Relaxed structures: TiN(001) on LaScO3(010) (orthorhombic perovskite structure)

The metal film is strained to fit the substrate, and the learned potential PET-MAD placed it. DFT then relaxed the substrate's upper half and the film's two nearest planes, with the rest of the film rigid.

The substrate's slab alone (8 La, 24 O and 8 Sc atoms), relaxed in r2SCAN+rVV10:
40
Lattice="5.6646 0 0 0 5.7757 0 0 0 35.4664" pbc="T T F"
Sc 2.74 2.979 5.5
O 1.393 1.767 5.837
O 1.782 4.508 5.894
O 3.546 2.675 7.278
La 2.696 0.259 7.429
La 0.179 3.242 7.424
O 4.959 5.476 7.501
O 1.191 1.709 8.992
O 1.659 4.567 9.017
Sc 5.61 0.015 9.402
Sc 2.867 2.889 9.463
O 3.99 1.208 9.883
O 4.49 4.072 9.923
O 2.289 3.058 11.447
O 0.55 0.185 11.461
La 5.61 2.636 11.471
La 2.88 5.53 11.47
O 3.99 1.18 13.063
O 4.507 4.068 13.063
Sc 0 0 13.481
Sc 2.832 2.888 13.481
O 1.153 1.713 13.89
O 1.678 4.601 13.873
La 2.777 0.25 15.483
O 3.38 2.701 15.498
La 0.045 3.132 15.486
O 5.122 5.603 15.512
O 1.657 4.589 17.029
O 1.157 1.677 17.072
Sc 0.034 5.772 17.495
Sc 2.776 2.871 17.555
O 4.49 4.096 17.941
O 4.024 1.177 17.966
La 5.526 2.628 19.528
O 2.125 3.187 19.455
La 3.012 5.421 19.533
O 0.714 0.211 19.677
O 4.227 1.119 21.12
O 4.613 4.155 21.062
Sc 5.573 5.683 21.456

The strained film alone (16 N and 16 Ti atoms), relaxed in r2SCAN+rVV10:
32
Lattice="5.6646 0 0 0 5.7757 0 0 0 35.4664" pbc="T T F"
N 2.024 0.194 23.451
N 4.857 0.194 23.451
N 2.024 3.081 23.451
N 4.857 3.081 23.451
Ti 0.608 1.638 23.642
Ti 3.441 1.638 23.642
Ti 0.608 4.526 23.642
Ti 3.441 4.526 23.642
Ti 2.025 0.194 25.674
Ti 4.857 0.194 25.674
N 0.608 1.638 25.688
N 3.441 1.638 25.688
Ti 2.025 3.082 25.674
Ti 4.857 3.082 25.674
N 0.608 4.526 25.688
N 3.441 4.526 25.688
N 2.025 0.194 27.855
N 4.857 0.194 27.855
Ti 0.608 1.638 27.855
Ti 3.441 1.638 27.855
N 2.025 3.082 27.855
N 4.857 3.082 27.855
Ti 0.608 4.526 27.855
Ti 3.441 4.526 27.855
Ti 2.025 0.194 29.968
Ti 4.857 0.194 29.968
N 0.608 1.638 29.968
N 3.441 1.638 29.968
Ti 2.025 3.082 29.968
Ti 4.857 3.082 29.968
N 0.608 4.526 29.968
N 3.441 4.526 29.968
